Relaxed structures: P21/c Co2Al9(001) on Fm-3m Au(100)

2 cells of Co2Al9(001) on 9 of Au(100), with [1-10] along [011]; the film is strained by +0.7% and −0.8% in the plane and +0.3% along its normal. The learned potential PET-MAD placed the film on the substrate, for up to three pairs of terminations. DFT then relaxed up to 6 Å on each side of the interface, with the rest of the substrate held and the rest of the film rigid, and the same atoms of each slab alone.

The interface (54 Al, 54 Au and 12 Co atoms), relaxed in r2SCAN+rVV10:
120
Lattice="8.722 0 0 0 8.722 0 0 0 38.4" pbc="T T F"
Au 1.456 1.448 7.505
Au 4.364 1.448 7.505
Au 7.271 1.448 7.505
Au 1.456 4.355 7.505
Au 4.364 4.355 7.505
Au 7.271 4.355 7.505
Au 1.456 7.262 7.505
Au 4.364 7.262 7.505
Au 7.271 7.262 7.505
Au 0.001 2.9 9.542
Au 2.908 2.9 9.542
Au 5.816 2.9 9.542
Au 0.001 5.807 9.542
Au 2.908 5.807 9.542
Au 5.816 5.807 9.542
Au 0.001 8.715 9.542
Au 2.908 8.715 9.542
Au 5.816 8.715 9.542
Au 1.46 1.457 11.61
Au 4.368 1.457 11.61
Au 7.275 1.457 11.61
Au 1.46 4.364 11.61
Au 4.368 4.364 11.61
Au 7.275 4.364 11.61
Au 1.46 7.271 11.61
Au 4.368 7.271 11.61
Au 7.275 7.271 11.61
Au 5.821 2.958 13.622
Au 2.954 5.818 13.616
Au 8.676 5.819 13.621
Au 5.819 8.672 13.617
Au 8.701 0.042 13.674
Au 0.045 2.936 13.676
Au 2.953 2.87 13.668
Au 2.868 8.685 13.672
Au 5.814 5.8 13.757
Au 4.417 1.303 15.627
Au 7.206 1.584 15.607
Au 1.595 4.425 15.587
Au 1.31 7.211 15.654
Au 1.516 1.45 15.821
Au 4.432 4.231 15.85
Au 7.361 4.428 15.825
Au 4.268 7.161 15.789
Au 7.182 7.329 15.792
Au 8.328 0.351 17.721
Au 0.468 3.347 17.772
Au 2.562 8.195 17.834
Au 3.512 2.382 17.931
Au 5.801 5.76 17.866
Au 2.767 5.194 18.132
Au 5.409 8.718 18.057
Au 6.402 2.804 18.151
Au 0.013 6.267 18.179
Al 4.08 6.829 19.605
Al 4.718 4.064 19.666
Al 6.876 7.461 19.739
Al 8.408 2.077 19.763
Al 7.472 4.659 19.78
Al 0.745 8.345 19.81
Al 2.169 3.138 19.882
Al 3.199 0.627 19.956
Al 5.773 1.413 20.305
Al 1.355 5.738 20.338
Co 5.724 5.763 21.131
Co 1.371 1.39 21.337
Al 7.899 0.507 21.891
Al 0.448 3.56 21.913
Al 3.55 4.963 21.88
Al 4.913 7.923 21.868
Al 3.541 2.228 22.113
Al 6.404 3.607 22.068
Al 7.878 6.496 22.071
Al 2.127 7.936 22.1
Co 5.731 1.362 22.692
Co 1.366 5.715 22.701
Al 1.365 1.306 23.738
Al 5.711 5.701 23.661
Al 3.983 0.291 24.113
Al 7.499 2.122 24.055
Al 2.238 3.906 24.063
Al 8.325 4.668 24.142
Al 3.109 6.463 24.112
Al 6.612 8.282 24.082
Al 4.888 2.885 24.435
Al 0.51 7.237 24.432
Co 0.516 2.839 25.489
Co 4.878 7.2 25.489
Al 8.5 0.596 26.032
Al 2.692 1.982 26.033
Al 4.139 4.957 26.032
Al 7.053 6.343 26.033
Al 5.704 0.624 26.342
Al 1.343 4.984 26.342
Al 7.101 3.539 26.385
Al 2.74 7.9 26.385
Co 4.85 2.804 26.902
Co 0.489 7.165 26.902
Al 0.475 2.851 27.93
Al 4.836 7.212 27.93
Al 3.043 3.636 28.224
Al 7.404 7.997 28.224
Al 1.194 0.243 28.287
Al 3.774 0.999 28.29
Al 5.555 4.604 28.287
Al 8.135 5.36 28.29
Al 6.39 1.941 28.632
Al 2.029 6.302 28.632
Co 1.985 1.935 29.71
Co 6.346 6.295 29.71
Al 8.502 1.796 30.486
Al 1.613 4.138 30.49
Al 4.141 6.157 30.486
Al 5.974 8.499 30.49
Al 4.066 2.281 30.71
Al 8.427 6.643 30.71
Al 6.562 4.226 30.794
Al 2.201 8.587 30.794
Co 6.291 1.994 30.921
Co 1.93 6.355 30.921

The strained slab of P21/c Co2Al9(001) alone (54 Al and 12 Co atoms), relaxed in r2SCAN+rVV10:
66
Lattice="8.722 0 0 0 8.722 0 0 0 25.6" pbc="T T F"
Al 8.253 2.286 7.191
Al 4.823 3.921 7.246
Al 3.892 6.647 7.191
Al 0.462 8.282 7.246
Al 3.206 0.425 7.337
Al 2.344 3.223 7.271
Al 7.567 4.787 7.337
Al 6.705 7.584 7.271
Al 5.718 1.41 7.755
Al 1.357 5.771 7.755
Co 1.36 1.399 8.513
Co 5.721 5.76 8.513
Al 7.887 0.581 9.348
Al 0.528 3.566 9.34
Al 3.526 4.942 9.348
Al 4.889 7.927 9.34
Al 3.537 2.201 9.503
Al 6.471 3.582 9.519
Al 7.898 6.562 9.503
Al 2.11 7.943 9.519
Co 5.713 1.363 10.173
Co 1.352 5.724 10.173
Al 1.356 1.338 11.087
Al 5.717 5.699 11.087
Al 7.474 2.103 11.547
Al 2.238 3.92 11.531
Al 3.113 6.464 11.547
Al 6.599 8.281 11.531
Al 3.953 0.296 11.566
Al 8.314 4.657 11.566
Al 4.879 2.874 11.879
Al 0.518 7.235 11.879
Co 0.512 2.838 12.932
Co 4.873 7.199 12.932
Al 8.496 0.596 13.475
Al 2.687 1.981 13.476
Al 4.135 4.957 13.475
Al 7.048 6.342 13.476
Al 5.7 0.623 13.785
Al 7.096 3.538 13.828
Al 1.339 4.984 13.785
Al 2.736 7.899 13.828
Co 4.846 2.804 14.346
Co 0.484 7.165 14.346
Al 0.471 2.85 15.373
Al 4.832 7.212 15.373
Al 1.189 0.242 15.73
Al 3.769 0.998 15.733
Al 3.039 3.636 15.667
Al 5.55 4.603 15.73
Al 8.13 5.359 15.733
Al 7.4 7.997 15.667
Al 6.386 1.941 16.075
Al 2.025 6.302 16.075
Co 1.981 1.934 17.153
Co 6.342 6.295 17.153
Al 8.497 1.796 17.929
Al 1.609 4.137 17.933
Al 4.136 6.157 17.929
Al 5.97 8.498 17.933
Al 4.062 2.281 18.153
Al 6.558 4.225 18.237
Al 8.423 6.642 18.153
Al 2.197 8.586 18.237
Co 6.286 1.994 18.364
Co 1.925 6.355 18.364

The interface (54 Al, 54 Au and 12 Co atoms), relaxed in r2SCAN+rVV10:
120
Lattice="8.722 0 0 0 8.722 0 0 0 38.4" pbc="T T F"
Au 1.456 1.448 7.574
Au 4.364 1.448 7.574
Au 7.271 1.448 7.574
Au 1.456 4.355 7.574
Au 4.364 4.355 7.574
Au 7.271 4.355 7.574
Au 1.456 7.262 7.574
Au 4.364 7.262 7.574
Au 7.271 7.262 7.574
Au 0.001 2.9 9.611
Au 2.908 2.9 9.611
Au 5.816 2.9 9.611
Au 0.001 5.807 9.611
Au 2.908 5.807 9.611
Au 5.816 5.807 9.611
Au 0.001 8.715 9.611
Au 2.908 8.715 9.611
Au 5.816 8.715 9.611
Au 1.46 1.457 11.679
Au 4.368 1.457 11.679
Au 7.275 1.457 11.679
Au 1.46 4.364 11.679
Au 4.368 4.364 11.679
Au 7.275 4.364 11.679
Au 1.46 7.271 11.679
Au 4.368 7.271 11.679
Au 7.275 7.271 11.679
Au 2.888 0.078 13.69
Au 5.905 0.051 13.701
Au 0.06 2.846 13.737
Au 5.783 2.905 13.675
Au 0.006 5.795 13.742
Au 2.886 5.78 13.673
Au 5.84 5.838 13.725
Au 2.909 2.912 13.825
Au 0.049 8.69 13.787
Au 4.351 7.394 15.53
Au 7.223 4.257 15.605
Au 4.286 4.511 15.824
Au 1.537 7.139 15.776
Au 1.535 1.353 15.941
Au 7.38 1.425 15.862
Au 4.552 1.539 15.858
Au 1.394 4.262 15.93
Au 7.295 7.322 15.907
Au 8.207 5.442 17.834
Au 5.325 6.477 17.821
Au 3.349 8.581 17.815
Au 3.141 2.903 17.902
Au 5.881 3.569 17.961
Au 8.673 2.599 18.123
Au 0.389 8.118 18.072
Au 2.281 5.756 18.225
Au 6.22 0.696 18.266
Co 1.854 1.181 19.499
Al 4.189 4.906 19.683
Al 1.555 3.503 19.832
Co 6.5 5.383 19.803
Al 4.199 1.476 19.883
Al 8.348 0.694 19.997
Al 5.767 7.59 20.059
Al 2.482 7.702 20.14
Al 6.924 3.164 20.248
Al 8.663 6.299 20.204
Co 2.091 5.478 20.919
Co 6.279 1.032 20.988
Al 1.944 1.15 21.852
Al 6.477 5.279 22.086
Al 3.915 6.199 22.121
Al 4.59 0.002 22.337
Al 2.932 3.696 22.303
Al 0.338 4.348 22.253
Al 7.296 7.947 22.282
Al 7.976 1.794 22.454
Al 5.394 2.555 22.664
Al 1.196 6.903 22.676
Co 1.132 2.574 23.697
Co 5.527 6.913 23.712
Al 0.47 0.303 24.217
Al 3.309 1.693 24.25
Al 4.745 4.689 24.238
Al 7.741 6.117 24.264
Al 6.356 0.387 24.51
Al 7.713 3.387 24.529
Al 1.966 4.737 24.541
Al 3.364 7.61 24.527
Co 5.506 2.538 25.132
Co 1.145 6.899 25.132
Al 1.097 2.538 26.174
Al 5.457 6.899 26.174
Al 4.44 0.796 26.516
Al 3.669 3.453 26.47
Al 6.235 4.299 26.517
Al 0.079 5.157 26.516
Al 8.03 7.814 26.47
Al 1.874 8.66 26.517
Al 7.037 1.694 26.924
Al 2.676 6.056 26.924
Co 2.635 1.701 27.875
Co 6.996 6.062 27.875
Al 0.412 0.975 28.517
Al 1.799 3.875 28.522
Al 4.773 5.336 28.517
Al 6.16 8.236 28.522
Al 4.789 2.528 28.688
Al 7.781 3.906 28.716
Al 0.428 6.889 28.688
Al 3.42 8.267 28.716
Co 6.962 1.705 29.467
Co 2.601 6.066 29.467
Al 2.584 1.684 30.296
Al 6.945 6.045 30.296
Al 5.167 0.736 30.747
Al 3.543 4.23 30.688
Al 0.806 5.097 30.747
Al 7.904 8.591 30.688
Al 0.074 2.566 30.789
Al 6.072 3.487 30.847
Al 4.435 6.927 30.789
Al 1.711 7.848 30.847

The strained slab of P21/c Co2Al9(001) alone (54 Al and 12 Co atoms), relaxed in r2SCAN+rVV10:
66
Lattice="8.722 0 0 0 8.722 0 0 0 25.6" pbc="T T F"
Co 2.016 1.127 7.185
Co 6.377 5.488 7.185
Al 8.489 0.993 7.33
Al 1.846 3.377 7.299
Al 4.128 5.354 7.33
Al 6.207 7.738 7.299
Al 4.246 1.341 7.544
Al 8.607 5.701 7.543
Al 6.493 3.26 7.6
Al 2.131 7.621 7.601
Co 6.406 1.068 8.412
Co 2.045 5.428 8.412
Al 2.031 1.036 9.474
Al 6.393 5.397 9.474
Al 2.957 3.626 9.811
Al 7.318 7.987 9.811
Al 4.723 0.003 9.895
Al 8.051 1.808 9.927
Al 0.362 4.364 9.895
Al 3.69 6.169 9.927
Al 5.471 2.572 10.184
Al 1.11 6.933 10.184
Co 1.165 2.57 11.245
Co 5.526 6.93 11.245
Al 0.476 0.312 11.761
Al 3.36 1.725 11.785
Al 4.837 4.673 11.761
Al 7.721 6.086 11.785
Al 6.398 0.382 12.072
Al 7.742 3.34 12.084
Al 2.038 4.743 12.072
Al 3.38 7.7 12.084
Co 5.532 2.542 12.663
Co 1.171 6.903 12.663
Al 1.122 2.542 13.706
Al 5.483 6.903 13.706
Al 4.465 0.8 14.048
Al 3.694 3.456 14.001
Al 6.26 4.303 14.048
Al 0.104 5.161 14.048
Al 8.055 7.817 14.001
Al 1.899 8.664 14.048
Al 7.063 1.698 14.456
Al 2.702 6.059 14.456
Co 2.66 1.705 15.407
Co 7.021 6.066 15.407
Al 0.437 0.978 16.048
Al 4.798 5.339 16.048
Al 1.824 3.878 16.053
Al 6.185 8.239 16.053
Al 4.814 2.532 16.219
Al 7.806 3.909 16.247
Al 0.453 6.893 16.219
Al 3.445 8.27 16.247
Co 6.987 1.708 16.998
Co 2.626 6.069 16.998
Al 2.609 1.687 17.828
Al 6.97 6.048 17.828
Al 3.568 4.233 18.219
Al 7.929 8.594 18.219
Al 5.192 0.739 18.278
Al 0.099 2.57 18.32
Al 0.831 5.1 18.278
Al 4.46 6.931 18.32
Al 6.097 3.491 18.378
Al 1.736 7.852 18.378
